Relaxed structures: InGaS3

In InGaS3, one In atom in 6 was replaced by Ru or Hf. All runs used one cell of 30 atoms, in which the atoms and the lattice relaxed.

Ru substituting for In in InGaS3 (P61), 1 in 6, spin-polarized, relaxed in r2SCAN:
30
Lattice="6.6739 -0.0359 0.0396 -3.3674 5.9369 -0.0135 0.1056 0.0195 17.9913" pbc="T T T"
S -2.291 4.079 0.132
S 1.255 5.817 0.393
S -0.91 2.169 2.349
Ga 4.391 3.934 2.495
In 4.61 -0.018 3.049
S -1.322 5.928 3.174
S 2.336 3.669 3.373
Ga -1.108 5.857 5.478
S 4.501 0.236 5.69
In 2.284 3.956 6.009
S 1.042 1.729 6.207
S -1.905 3.936 6.34
Ga 1.196 1.872 8.513
S 1.995 3.988 8.683
In -2.205 3.998 9.006
S 5.686 1.725 9.246
S 2.419 0.2 9.391
Ga -0.991 2.004 11.509
S 4.293 3.748 11.721
In -1.141 5.921 12.055
S 4.755 0.019 12.303
S 1.077 2.204 12.368
Ga 4.525 0.086 14.624
S -1.075 5.687 14.731
In 1.093 1.953 15.011
S 2.409 4.164 15.158
S 5.305 1.975 15.584
Ga 2.286 4.008 17.428
S 1.158 1.987 17.681
Ru 5.56 1.988 18.003

Ru substituting for In in InGaS3 (P61), 1 in 6, spin-polarized, relaxed in PBEsol (doubtful):
30
Lattice="6.6765 -0.0382 0.0269 -3.3715 5.8093 -0.0111 0.0718 0.007 17.9149" pbc="T T T"
S 4.3 3.868 0.207
S 1.155 5.765 0.349
S -0.86 2.116 2.304
Ga 4.366 3.826 2.528
In 4.581 -0.022 3.016
S 2.015 0.032 3.17
S 2.295 3.541 3.373
Ga -1.131 5.742 5.46
S 4.481 0.289 5.648
In 2.263 3.895 5.988
S 0.975 1.705 6.189
S -1.929 3.809 6.303
Ga 1.19 1.843 8.491
S 1.988 3.961 8.648
In -2.215 3.901 8.957
S 5.68 1.636 9.192
S 2.468 0.191 9.334
Ga -1 1.941 11.464
S 4.245 3.653 11.649
In -1.137 5.787 11.991
S 1.387 5.764 12.232
S 1.077 2.186 12.301
Ga 4.52 0.075 14.56
S -1.081 5.501 14.651
In 1.083 1.884 14.928
S 2.445 4.058 15.093
S 5.303 1.97 15.522
Ga 2.198 3.918 17.357
S 1.132 1.858 17.591
Ru 5.565 1.943 17.904

Hf substituting for In in InGaS3 (P61), 1 in 6, spin-polarized, relaxed in r2SCAN:
30
Lattice="6.7821 0.0227 0.0174 -3.371 5.8953 -0.0486 0.0471 -0.1231 18.0843" pbc="T T T"
Hf -1.137 2.064 0.002
S -2.398 4.204 0.179
S 1.068 5.86 0.314
S -0.909 2.109 2.53
Ga 4.457 3.9 2.531
In 1.225 5.824 3.04
S -1.4 5.828 3.207
S 2.398 3.54 3.349
Ga -1.152 5.701 5.494
S 4.455 0.119 5.779
In 2.302 3.837 5.993
S 1.021 1.64 6.245
S -1.992 3.792 6.355
Ga 1.218 1.789 8.541
S 2.057 3.884 8.709
In 4.535 3.879 9.025
S 5.811 1.675 9.258
S 2.429 0.089 9.401
Ga -0.996 1.907 11.534
S 4.403 3.711 11.734
In -1.101 5.819 12.002
S 4.816 -0.025 12.279
S 1.084 2.124 12.383
Ga 4.592 0.054 14.579
S -1.006 5.613 14.711
In 1.167 1.911 15.024
S 2.456 4.128 15.211
S 5.453 1.928 15.51
Ga 2.258 4.03 17.495
S 1.363 1.955 17.732

Hf substituting for In in InGaS3 (P61), 1 in 6, spin-polarized, relaxed in PBEsol:
30
Lattice="6.6985 0.0281 0.02 -3.3244 5.8323 -0.0453 0.0534 -0.1084 17.9791" pbc="T T T"
Hf -1.129 2.054 0.006
S -2.328 4.208 0.184
S 1.012 5.813 0.309
S -0.85 2.079 2.525
Ga 4.419 3.869 2.535
In 1.219 5.767 3.021
S -1.387 5.816 3.186
S 2.35 3.477 3.317
Ga -1.129 5.66 5.476
S 4.43 0.17 5.737
In 2.277 3.809 5.963
S 0.964 1.64 6.207
S -1.939 3.723 6.306
Ga 1.199 1.779 8.503
S 2.01 3.889 8.653
In 4.482 3.849 8.974
S 5.71 1.629 9.205
S 2.445 0.088 9.335
Ga -0.983 1.891 11.476
S 4.309 3.685 11.665
In -1.078 5.761 11.934
S 4.783 -0.052 12.216
S 1.106 2.147 12.294
Ga 4.536 0.044 14.512
S -1.01 5.507 14.629
In 1.167 1.898 14.932
S 2.501 4.093 15.126
S 5.367 1.932 15.452
Ga 2.249 4.011 17.401
S 1.356 1.937 17.65
